Relaxed surfaces of Er3Pt2 (R-3)

Miller indices refer to the conventional cell with roughly a = 8.7 Å, c = 16.1 Å. A slab's termination, or an adsorbate's site, needn't be the most stable one. Unless it was free, the lattice is the bulk crystal's, which may come from another functional.

A (10-11) slab (18 Er and 12 Pt atoms), relaxed in RPBE:
30
Lattice="7.5244 0 0 -2.4932 7.0993 0 0 0 27.8241" pbc="T T F"
Pt 2.554 2.646 7.824
Er 3.682 5.233 7.877
Er 0.11 4.079 8.353
Er 4.977 1.767 9.056
Er 1.41 0.478 9.402
Pt 1.617 6.149 9.499
Pt 5.367 4.753 9.975
Er 2.589 3.516 10.546
Pt -0.264 2.401 10.729
Er 3.702 6.649 11.544
Pt 3.472 0.943 11.665
Er 0.047 5.288 11.839
Er 5.123 2.995 12.781
Er 1.148 1.854 13.229
Pt 2.709 4.593 13.32
Pt -0.126 4.242 14.504
Er 1.435 6.98 14.595
Er 4.984 5.839 15.043
Er 2.536 3.547 15.985
Pt 1.604 0.792 16.159
Er 6.405 2.186 16.28
Pt 2.847 6.434 17.095
Er -0.006 5.319 17.278
Pt 4.74 4.082 17.849
Pt 0.966 2.686 18.325
Er 3.666 1.257 18.422
Er -2.394 7.067 18.768
Er 2.473 4.755 19.471
Er -1.099 3.601 19.947
Pt 0.029 6.189 20

A (10-11) slab with H added as an adsorbate (18 Er, 1 H and 12 Pt atoms), relaxed in RPBE with the first 21 atoms held:
31
Lattice="7.5244 0 0 -2.4932 7.0993 0 0 0 27.8241" pbc="T T F"
Pt 2.554 2.646 6.574
Er 3.682 5.233 6.627
Er 0.11 4.079 7.103
Er 4.977 1.767 7.806
Er 1.41 0.478 8.152
Pt 1.617 6.149 8.249
Pt 5.367 4.753 8.725
Er 2.589 3.516 9.296
Pt -0.264 2.401 9.479
Er 3.702 6.649 10.294
Pt 3.472 0.943 10.415
Er 0.047 5.288 10.589
Er 5.123 2.995 11.531
Er 1.148 1.854 11.979
Pt 2.709 4.593 12.07
Pt -0.126 4.242 13.254
Er 1.435 6.98 13.345
Er 4.984 5.839 13.793
Er 2.536 3.547 14.735
Pt 1.604 0.792 14.909
Er 6.405 2.186 15.03
Pt 2.835 6.424 15.843
Er -0.045 5.354 16.052
Pt 4.74 4.112 16.59
Pt 1.02 2.643 17.026
Er 3.815 1.221 17.362
Er 7.503 0.03 17.649
Er 2.44 4.708 18.212
Er -1.093 3.449 18.657
H 5.798 1.259 18.79
Pt -0.029 6.132 18.754

A (10-11) slab with H added as an adsorbate (18 Er, 1 H and 12 Pt atoms), relaxed in RPBE with the first 21 atoms held:
31
Lattice="7.5244 0 0 -2.4932 7.0993 0 0 0 27.8241" pbc="T T F"
Pt 2.554 2.646 6.574
Er 3.682 5.233 6.627
Er 0.11 4.079 7.103
Er 4.977 1.767 7.806
Er 1.41 0.478 8.152
Pt 1.617 6.149 8.249
Pt 5.367 4.753 8.725
Er 2.589 3.516 9.296
Pt -0.264 2.401 9.479
Er 3.702 6.649 10.294
Pt 3.472 0.943 10.415
Er 0.047 5.288 10.589
Er 5.123 2.995 11.531
Er 1.148 1.854 11.979
Pt 2.709 4.593 12.07
Pt -0.126 4.242 13.254
Er 1.435 6.98 13.345
Er 4.984 5.839 13.793
Er 2.536 3.547 14.735
Pt 1.604 0.792 14.909
Er 6.405 2.186 15.03
Pt 2.853 6.461 15.835
Er -0.002 5.321 16
Pt 4.739 4.085 16.596
Pt 0.975 2.685 17.059
Er 3.705 1.287 17.246
Er -2.331 7.037 17.503
Er 2.452 4.811 18.194
Er -1.06 3.72 18.693
Pt 0.144 6.325 18.778
H 3.441 0.553 19.576
